Relaxed structures: amorphous W51N26Zr23

A learned potential made each cell by melting and quenching, and DFT then relaxed it at 0 K.

A cell of the glass, with its volume free (26 N, 51 W and 23 Zr atoms), relaxed in r2SCAN:
100
Lattice="11.5858 0 0 0 11.5858 0 0 0 11.5858" pbc="T T T"
N 3.069 0.521 0.062
W 8.705 0.114 0.304
Zr 6.883 9.134 0.331
W 2.746 2.579 0.525
Zr 6.25 5.746 0.752
W 11.349 9.997 0.816
W 9.956 7.494 0.915
N 8.282 6.394 1.015
Zr 5.143 0.337 1.068
W 3.192 5.387 1.219
W 1.925 8.014 1.273
N 6.388 2.035 1.411
Zr 11.434 3.01 1.423
W 0.292 5.734 1.554
N 1.792 9.989 1.578
W 8.397 2.63 1.744
W 1.79 0.471 1.758
N 5.337 9.894 1.777
W 4.947 3.364 2.021
W 4.702 7.815 1.984
W 10.697 0.512 2.229
W 9.359 4.99 2.397
W 9.371 9.45 2.521
W 8.233 0.127 2.955
W 7.67 7.113 2.992
W 2.35 3.779 3.182
Zr 3.691 10.035 3.253
W 6.621 9.823 3.362
W 3.424 1.407 3.518
W 7.062 4.383 3.516
W 4.626 5.781 3.548
W 1.968 6.756 3.488
W 6.324 1.708 3.595
W 10.743 7.154 3.649
Zr 0.742 9.754 3.638
W 0.544 1.5 4.169
W 9.398 2.471 4.152
W 0.009 4.419 4.186
N 10.336 9.16 4.312
W 5.494 8.026 4.706
W 10.117 11.13 4.945
W 4.814 3.646 5.022
W 9.327 5.269 5.184
N 0.544 11.249 5.229
W 2.407 5.138 5.522
W 7.494 0.319 5.647
W 6.8 5.923 5.617
W 2.931 8.04 5.558
Zr 8.73 8.38 5.563
W 2.516 11.136 5.619
W 4.846 1.153 5.828
W 2.182 2.56 5.857
W 7.399 3.001 5.917
W 0.367 6.719 5.979
W 5.352 10.123 6.117
W 4.529 6.136 6.699
N 7.38 10.013 6.849
N 8.197 6.582 6.95
N 1.445 8.097 6.935
Zr 0.266 0.675 7.224
Zr 11.528 3.944 7.168
W 9.23 10.67 7.349
W 3.817 3.526 7.639
N 1.795 10.757 7.69
W 3.148 0.724 7.87
N 9.778 8.804 7.872
N 7.514 3.072 7.97
Zr 6.873 8.232 7.981
Zr 3.262 9.194 8.033
W 5.811 1.958 8.098
N 5.252 9.535 8.102
Zr 9.933 6.673 8.271
Zr 0.31 9.308 8.316
Zr 7.01 4.966 8.425
Zr 2.105 6.261 8.384
Zr 9.143 1.858 8.493
N 4.48 5.435 8.546
N 11.256 2.348 8.572
N 10.39 11.438 8.713
W 1.723 2.745 9.128
Zr 6.541 10.959 9.096
N 2.16 8.188 9.651
N 7.44 9.047 9.8
W 4.067 1.365 10.052
Zr 9.523 9.394 10.148
Zr 4.427 4.304 10.299
Zr 11.171 0.884 10.437
N 9.983 7.173 10.446
N 0.207 10.15 10.389
N 6.831 4.587 10.548
N 9.049 1.732 10.633
W 0.482 7.252 10.618
Zr 6.894 2.339 10.875
Zr 2.244 10.188 10.92
W 1.357 4.828 10.962
Zr 9.073 5.132 11.011
N 0.89 2.764 11.065
W 3.536 7.239 11.055
N 6.886 11.339 11.236
N 5.431 7.667 11.524

A cell of the glass, with its volume free (26 N, 51 W and 23 Zr atoms), relaxed in r2SCAN:
100
Lattice="11.484 0 0 0 11.484 0 0 0 11.484" pbc="T T T"
Zr 10.215 8.514 0.027
N 0.529 3.671 0.262
W 1.117 10.219 0.321
Zr 2.919 3.486 0.395
W 5.906 4.337 0.44
Zr 0.154 5.979 0.827
Zr 6.364 8.782 0.795
N 4.095 5.31 0.985
Zr 10.074 0.572 1.064
Zr 8.185 6.319 1.26
W 3.473 10.304 1.39
W 5.054 1.711 1.568
N 11.1 10.115 1.66
N 10.274 7.467 1.832
W 7.236 0.215 2.025
W 7.785 3.026 2.018
Zr 3.666 7.296 1.962
Zr 1.686 1.312 2.124
N 5.657 7.462 2.239
N 6.835 4.859 2.346
N 3.201 2.884 2.452
N 11.129 1.471 2.832
N 0.414 5.398 2.783
Zr 9.306 9.371 2.759
Zr 10.681 3.617 2.873
Zr 4.669 4.466 2.953
N 6.989 9.911 3.031
N 3.35 9.267 3.198
Zr 1.128 9.958 3.386
W 10.584 6.852 3.657
N 8.496 7.29 3.778
Zr 4.89 10.869 3.798
W 9.331 1.129 3.88
N 8.606 3.04 3.923
N 3.436 5.989 3.953
Zr 6.552 8.074 4.042
N 2.013 0.38 4.073
Zr 7.983 5.152 4.28
N 10.818 8.896 4.316
Zr 3.297 2.15 4.431
Zr 6.561 1.962 4.642
Zr 1.362 5.483 4.634
N 10.248 5.112 4.717
W 0.299 1.281 4.892
W 7.776 10.675 4.9
Zr 3.362 7.956 4.952
N 5.101 3.466 5.09
N 4.544 0.738 5.487
W 9.156 8.296 5.645
Zr 9.808 3.397 5.809
W 3.817 4.783 5.813
W 0.617 8.342 5.83
W 10.561 10.658 5.769
N 5.313 8.02 5.882
N 6.867 5.563 5.967
Zr 2.517 11.11 6.159
W 10.687 6.128 6.5
W 5.888 11.2 6.642
W 1.687 3.434 6.715
W 8.754 1.162 6.827
N 2.405 8.812 6.769
W 6.417 3.782 7.014
W 6.954 8.593 7.02
W 4.395 2.137 7.098
W 5.31 6.303 7.084
W 8.192 6.268 7.49
W 4.298 9.007 7.534
W 0.171 0.682 7.716
N 9.772 4.761 7.747
Zr 2.097 6.657 7.758
W 8.673 10.39 7.867
W 10.696 8.332 8.201
W 11.119 3.308 8.357
W 1.656 9.681 8.544
W 6.769 1.05 8.721
W 8.391 3.534 8.665
W 3.839 4.572 8.706
W 2.354 2.087 8.819
W 4.095 11.466 8.79
W 6.197 9.863 9.263
W 10.459 5.971 9.377
W 9.557 1.328 9.483
W 6.61 5.111 9.54
W 5.223 7.304 9.588
N 9.445 9.402 9.571
W 8.01 7.827 9.703
W 11.054 10.71 9.776
W 1.215 4.584 9.871
W 4.977 2.532 9.973
W 1.248 7.828 10.304
W 3.645 9.172 10.538
W 0.529 1.836 10.715
W 3.275 6.113 10.745
W 8.168 10.758 10.744
W 2.907 0.669 10.99
N 6.808 6.852 10.998
W 7.403 1.995 11.15
N 9.651 6.088 11.181
W 5.491 11.44 11.238
Zr 9.713 3.825 11.293

A cell of the glass, with its volume free (26 N, 51 W and 23 Zr atoms), relaxed in r2SCAN:
100
Lattice="11.4918 0 0 0 11.4918 0 0 0 11.4918" pbc="T T T"
W 3.839 0.435 0.01
N 1.466 3.432 0.047
W 6.4 7.005 0.084
Zr 8.175 10.963 0.121
W 3.448 7.109 0.301
N 5.897 11.447 0.335
Zr 6.52 2.019 0.736
W 10.635 9.275 0.711
W 1.213 11.31 0.7
W 3.262 2.822 0.911
W 10.213 6.384 0.894
N 8.571 1.458 1.034
N 5.129 3.571 0.96
W 1.361 5.202 1.054
W 9.199 3.412 1.677
W 3.039 9.576 1.731
W 0.508 2.306 1.754
Zr 7.898 8.635 1.82
W 0.914 7.867 1.927
N 9.507 10.42 1.896
N 6.682 6.792 2.156
Zr 5.566 4.956 2.423
W 5.102 8.014 2.521
Zr 5.61 10.974 2.547
W 8.419 5.972 2.658
W 3.075 6.456 2.691
W 2.796 0.803 2.816
W 11.064 4.747 2.782
N 6.461 1.328 2.871
N 3.761 2.638 2.934
Zr 8.624 0.687 3.071
Zr 0.169 10.807 3.403
W 10.199 7.807 3.471
N 6.557 9.206 3.541
N 0.984 1.702 3.717
N 2.615 10.575 3.742
Zr 2.242 3.605 4.031
W 8.188 3.932 4.224
Zr 5.264 2.179 4.35
N 6.044 4.344 4.422
W 2.974 8.742 4.363
N 10.07 9.639 4.436
W 10.542 2.512 4.702
N 0.184 4.326 4.734
Zr 1.247 6.342 4.651
W 8.157 9.24 4.797
W 10.131 5.683 5.125
N 7.983 11.418 5.092
Zr 4.449 5.79 5.234
W 5.339 8.981 5.157
W 3.982 11.198 5.427
Zr 1.504 1.1 5.832
N 1.829 8.05 5.817
N 0.548 10.705 5.827
N 2.485 5.103 5.997
W 8.091 6.838 6.009
Zr 11.159 8.559 6.045
W 8.047 1.865 6.061
Zr 9.99 11.266 6.052
N 3.762 1.515 6.443
W 6.556 4.186 6.383
W 6.896 10.765 6.751
W 3.288 3.421 6.949
Zr 0.567 4.21 6.98
W 9.04 4.404 7.135
W 5.969 7.455 7.204
Zr 2.05 9.798 7.175
W 5.692 1.61 7.319
Zr 2.204 6.79 7.556
W 8.642 8.831 7.625
W 10.125 2.186 7.703
W 10.382 6.808 8.057
N 0.506 8.27 8.178
W 4.788 9.918 8.186
W 4.964 4.846 8.268
W 3.341 0.589 8.368
N 3.221 8.568 8.524
W 8.357 0.362 8.654
N 0.739 5.668 8.792
N 1.489 11.268 8.756
W 7.405 6.074 8.928
W 7.395 3.14 9.021
Zr 11.061 10.22 9.112
N 11.191 2.676 9.264
W 4.505 7.3 9.449
W 6.927 9.02 9.472
W 6 0.277 9.706
W 4.448 2.496 9.713
Zr 10.617 4.681 9.925
Zr 2.539 4.757 9.903
Zr 1.434 1.761 10.084
N 9.671 11.394 10.184
Zr 0.77 7.477 10.313
W 2.691 9.825 10.293
W 9.04 7.614 10.368
Zr 9.832 1.867 10.868
W 5.454 4.731 10.871
N 0.663 9.7 10.91
W 8.13 4.727 11.11
W 5.224 9.455 11.432

A cell of the glass, with its volume free (26 N, 51 W and 23 Zr atoms), relaxed in r2SCAN:
100
Lattice="11.498 0 0 0 11.498 0 0 0 11.498" pbc="T T T"
W 2.102 9.303 0.341
W 7.597 3.561 0.658
N 5.17 6.477 0.665
W 4.845 4.428 0.927
W 3.322 7.093 0.933
W 8.073 0.946 0.978
Zr 9.823 5.614 1.13
Zr 10.935 11.25 1.116
W 1.704 5.048 1.206
W 4.38 10.39 1.416
N 10.231 9.151 1.492
W 0.732 2.418 1.644
N 8.024 7.032 1.734
N 6.36 9.846 1.743
W 3.764 1.742 2.083
Zr 0.248 8.047 2.434
Zr 8.401 9.723 2.413
N 8.269 4.281 2.469
N 9.228 0.181 2.578
W 6.06 0.502 2.685
Zr 6.047 6.56 2.756
Zr 1.781 10.744 2.813
N 0.397 0.761 2.888
W 6.261 3.468 2.861
Zr 9.262 2.397 2.991
N 10.6 6.248 3.1
W 3.333 8.281 3.171
W 0.41 4.821 3.518
Zr 3.408 4.968 3.47
N 11.257 3.037 3.56
W 8.912 7.21 3.575
W 5.659 9.187 3.601
N 0.204 9.577 4.101
W 4.025 11.062 4.301
Zr 10.535 0.026 4.446
Zr 1.641 1.997 4.386
W 8.138 4.987 4.423
W 4.837 2.189 4.572
N 2.317 7.272 4.59
N 1.901 4.269 4.808
N 8.965 1.428 5.145
W 7.381 2.622 5.267
W 5.665 4.808 5.384
W 10.12 8.995 5.395
Zr 7.225 10.907 5.459
W 4.177 7.074 5.66
Zr 1.673 9.215 5.67
Zr 10.362 3.124 5.791
Zr 6.967 7.576 5.808
N 0.386 0.988 5.899
N 10.96 5.188 5.914
Zr 1.412 6.076 6.108
N 3.113 10.676 6.17
W 3.165 3.652 6.283
N 9.373 10.703 6.44
W 9.64 6.645 6.475
W 4.728 9.479 6.465
W 3.882 1.01 6.604
N 6.649 9.582 7.157
W 8.575 1.08 7.276
W 5.866 2.542 7.307
W 1.331 1.923 7.407
W 11.192 11.094 7.502
Zr 7.627 4.798 7.689
N 7.951 7.065 7.699
W 4.535 5.319 7.769
W 11.282 8.137 7.946
N 1.206 9.597 7.959
W 11.05 5.006 8.074
Zr 8.621 9.446 8.078
N 4.33 9.346 8.55
W 10.349 2.487 8.614
Zr 2.674 7.876 8.62
Zr 2.797 10.925 8.558
Zr 5.956 7.902 8.708
Zr 5.796 11.235 8.665
W 2.005 4.261 8.796
W 3.782 2.241 8.99
N 7.919 11.371 9.012
W 9.29 6.902 9.306
N 5.804 5.817 9.415
W 7.601 1.907 9.704
W 9.739 0.126 9.902
W 0.477 10.066 9.918
N 4.188 0.472 10.038
W 0.814 1.433 10.01
W 5.807 3.823 10.015
W 8.945 4.282 10.122
N 10.593 5.631 10.188
W 3.725 5.736 10.21
N 7.976 8.322 10.177
W 0.624 6.995 10.644
W 0.277 4.137 10.754
W 10.024 8.803 11.071
Zr 7.24 10.198 11.113
W 2.848 3.167 11.33
Zr 7.105 6.514 11.313
W 2.645 0.334 11.445
W 5.376 1.429 11.442
W 10.073 2.316 11.471

A cell of the glass, with its volume free (26 N, 51 W and 23 Zr atoms), relaxed in r2SCAN:
100
Lattice="11.4895 0 0 0 11.4895 0 0 0 11.4895" pbc="T T T"
W 8.1 0.787 0.022
W 4.283 4.298 0.151
W 3.225 7.288 0.319
N 7.687 7.833 0.418
N 0.292 4.789 0.535
W 0.414 6.94 0.471
Zr 9.864 9.121 0.652
W 7.259 9.737 0.726
W 2.801 10.998 1.083
W 7.182 3.726 1.216
Zr 6.138 6.396 1.186
W 2.075 2.339 1.321
N 5.383 2.838 1.303
W 4.766 9.316 1.259
Zr 11.258 0.343 1.505
N 10.057 6.972 1.459
N 3.999 5.757 1.676
N 10.694 2.568 1.84
W 1.975 5.22 1.798
Zr 5.871 0.847 2.028
N 1.764 7.35 1.991
W 8.797 2.04 2.159
Zr 10.442 4.846 2.281
W 1.21 9.353 2.374
N 10.639 9.903 2.536
N 5.677 7.689 2.73
N 6.675 4.938 2.846
W 8.801 11.005 2.831
Zr 4.538 3.96 3.067
Zr 3.615 7.393 3.217
N 2.974 2.368 3.329
W 1.991 0.557 3.541
Zr 9.833 7.932 3.467
Zr 6.665 9.287 3.51
N 7.613 1.108 3.676
W 11.103 2.206 3.818
W 4.012 10.499 3.755
W 1.702 3.863 3.883
Zr 7.48 3.416 4.28
N 10.169 5.911 4.264
Zr 6.374 6.352 4.454
N 7.982 7.795 4.587
W 10.91 10.488 4.58
N 5.502 2.734 4.668
N 0.092 8.481 4.663
W 1.894 9.399 5.076
Zr 6.122 0.704 5.226
W 9.147 1.223 5.214
Zr 0.681 6.415 5.158
W 10.103 4.107 5.269
N 2.724 7.483 5.277
N 5.68 10.149 5.327
W 3.496 5.529 5.487
Zr 3.455 2.153 5.635
W 4.592 8.511 5.694
W 0.797 0.848 5.865
W 9.059 6.667 5.954
Zr 7.682 9.294 6.229
N 8.63 2.93 6.287
W 0.868 3.746 6.306
W 5.51 4.05 6.383
W 10.854 8.365 6.703
N 2.433 0.784 7.147
N 5.242 2.059 7.199
W 8.012 4.636 7.323
Zr 10.094 11.071 7.315
W 5.639 6.606 7.357
W 2.87 7.775 7.371
W 9.973 2.493 7.844
W 2.633 5.039 7.794
Zr 1.589 10.297 7.927
Zr 7.24 1.452 8.232
Zr 10.845 5.47 8.216
W 5.331 9.163 8.247
Zr 4.217 0.527 8.271
W 8.048 7.49 8.333
Zr 1.423 2.249 8.451
N 6.258 10.978 8.571
W 4.483 3.504 8.879
W 10.498 8.744 9.265
W 7.924 10.061 9.447
N 0.009 10.589 9.43
W 6.546 5.001 9.548
W 4.138 6.432 9.535
W 1.41 7.346 9.46
W 9.961 0.459 9.84
N 10.94 6.766 9.98
W 3.376 9.388 10.018
W 8.729 3.189 10.143
W 6.106 7.994 10.299
W 1.111 0.514 10.515
Zr 1.851 4.603 10.466
W 5.525 11.046 10.649
N 1.494 2.522 10.703
W 3.478 1.522 10.794
W 5.929 2.251 10.791
Zr 8.997 6.47 10.914
W 0.974 9.498 11.087
N 7.777 4.85 11.187
W 11.066 2.831 11.375

A cell of the glass, with its volume free (26 N, 51 W and 23 Zr atoms), relaxed in r2SCAN:
100
Lattice="11.5236 0 0 0 11.5236 0 0 0 11.5236" pbc="T T T"
W 6.303 8.421 0.013
W 2.759 0.489 0.051
W 4.725 6.298 0.072
Zr 2.981 3.885 0.257
W 8.25 10.416 0.299
Zr 11.334 3.392 0.456
W 1.495 9.243 0.623
N 4.887 9.738 0.666
W 7.151 5.758 0.823
Zr 11.343 0.275 1.009
W 9.84 5.755 1.355
W 8.312 3.348 1.504
W 1.118 6.306 1.528
W 3.62 8.226 1.648
W 10.642 8.784 1.71
W 6.916 1.13 1.95
W 4.319 1.485 1.968
W 5.616 3.915 2.008
W 8.13 8.068 2.076
N 11.407 2.197 2.32
N 3.602 3.458 2.276
W 5.881 9.972 2.424
W 2.33 10.933 2.509
N 10.355 10.593 2.602
W 5.7 6.898 2.728
W 3.274 5.513 2.857
W 8.29 10.592 3.173
Zr 1.917 2.566 3.298
W 10.51 3.916 3.265
N 3.699 9.59 3.252
W 7.937 5.314 3.368
W 10.446 6.857 3.633
W 1.679 8.361 3.588
N 3.527 0.851 3.752
Zr 11.087 0.676 3.973
W 7.879 2.721 4.133
N 1.045 10.341 4.12
W 1.017 5.319 4.438
N 6.447 10.311 4.433
W 10.573 9.386 4.512
W 7.613 7.576 4.559
N 9.739 2.373 4.663
N 3.058 4.505 4.722
Zr 5.493 0.78 4.771
Zr 5.39 4.511 4.793
N 9.347 11.069 4.906
Zr 4.719 8.939 5.009
N 1.185 1.685 5.302
N 6.357 2.695 5.387
Zr 2.403 11.387 5.391
N 2.478 8.268 5.531
W 9.281 5.231 5.686
W 11.321 3.255 5.772
W 0.582 7.52 5.887
Zr 3.331 6.278 6.179
Zr 7.766 10.017 6.155
Zr 2.468 3.18 6.341
N 4.153 10.583 6.262
Zr 9.413 1.051 6.437
W 9.479 7.661 6.456
N 5.329 5.353 6.733
W 6.638 7.016 6.904
W 11.411 5.343 7.235
Zr 7.057 3.873 7.34
N 1.31 10.677 7.34
W 0.649 1.053 7.404
W 10.901 9.944 7.409
Zr 2.576 8.937 7.541
N 6.351 9.001 7.615
N 8.309 2.297 7.66
N 9.029 10.875 7.887
Zr 5.134 10.685 8.09
N 1.962 2.285 8.281
N 3.362 6.914 8.298
W 8.919 6.004 8.44
W 11.185 7.691 8.614
Zr 10.076 3.07 8.729
W 4.494 5.165 8.69
W 5.023 7.943 8.844
Zr 7.597 0.819 8.908
Zr 8.16 9.048 8.992
Zr 3.85 1.811 9.098
Zr 1.727 4.285 9.152
W 10.255 0.015 9.496
N 5.657 0.934 9.601
W 1.386 10.539 9.601
W 6.675 6.126 9.732
N 4.024 3.658 9.891
W 1.024 1.639 10.01
Zr 2.225 7.12 10.211
W 11.012 5.766 10.329
W 3.759 9.604 10.523
W 8.661 4.469 10.595
W 10.755 9.28 10.62
N 10.697 1.631 10.77
Zr 6 3.119 10.881
W 8.971 7.4 11.026
N 1.272 5.201 11.202
W 8.724 1.574 11.266
W 5.737 11.437 11.345
